TiCd2 (P6/mmm)

TiCd2 was derived from TiAg2 (P6/mmm; itself a constructed crystal) by replacing Ag by Cd.

How was it computed?
VASP relaxed the cell in r2SCAN, with PBE PAW potentials (Ti_sv, Cd), a 500 eV cutoff, Gaussian smearing of 0.1 eV. A copy was also relaxed with PBEsol (VASP), MS2 (VASP) and LDA (GPAW).

Computing times, on virtual CPUs of a shared Intel Xeon server
Method | k-points | One run
r2SCAN (VASP) | 9×9×13 | not given
PBEsol (VASP) | 9×9×13 | not given
LDA (GPAW) | 9×9×13 | 84 s on 2 CPUs
r2SCAN+SOC (VASP) | 9×9×13 | not given
MS2 (VASP) | 9×9×13 | not given
rMS-RPBEl (VASP) | 9×9×13 | not given
PBEsol+DMFT (w2dynamics) | 20×16×16 | not given
One run is the wall time to compute the 3-atom cell from scratch, at fixed geometry with those k-points, plus any analysis of its bands, orbitals and charges, which differs between methods. DMFT's k-points and times are for primitive cells, which can have fewer atoms, and one run covers its bands and all the iterations of its loop.

r2SCAN tends to overstate a metal's moments. The Fermi velocity is from interpolated bands, which at times puts it 10 to 20% too low. The density of states is a broadened average over interpolated bands, and can be 20% or more from the value at the Fermi level itself. The spins were started parallel, and another order may lie lower.

Where are the atoms?
The crystal is hexagonal (P6/mmm). Its primitive cell in fractional coordinates:
a, b, c = 4.759, 4.759, 3.021 Å; α, β, γ = 90°, 90°, 120°
Ti 0 0 0
Cd 0.3333 0.6667 0.5
Cd 0.6667 0.3333 0.5

What is known of its stability?
At 0 K, PBEsol finds no imaginary vibration at the zone centre. In r2SCAN it is unstable against its elements.

What does the calculation predict?
Property | Method and value
Formation energy (eV/atom) | r2SCAN gives 0.054, PBEsol gives 0.057, LDA gives 0.011
Spin moment per atom (μB) | r2SCAN gives 0.46, PBEsol gives 0.07, MS2 gives 0.27, LDA gives 0.00
Volume per atom (Å³) | r2SCAN gives 19.75, PBEsol gives 18.89, MS2 gives 19.15, LDA gives 17.97
Bulk modulus (GPa) | PBEsol gives 95, LDA gives 109
Density of states at E_F (states/eV per atom) | r2SCAN gives 0.98, PBEsol gives 0.96, MS2 gives 0.96, LDA gives 0.92
Shear modulus (GPa) | PBEsol gives 47, LDA gives 51
Debye temperature from elasticity (K) | PBEsol gives 303, LDA gives 314
Highest phonon at Γ (cm⁻¹) | PBEsol gives 188, LDA gives 196
Mean Fermi velocity (10⁵ m/s) | r2SCAN gives 2.6, PBEsol gives 2.9, MS2 gives 2.8, LDA gives 3.0

It has no band gap in r2SCAN, and the states at the Fermi level are mainly Ti d. Dynamical mean-field theory (PBEsol+DMFT in w2dynamics; U = 3.7 eV and J = 0.57 eV on Ti d) describes the paramagnet at 600 K. Such results depend on U and J. The paramagnet is a Fermi liquid. It has a mass enhancement of 1.7 and unscreened d moments of up to 0.9 μB.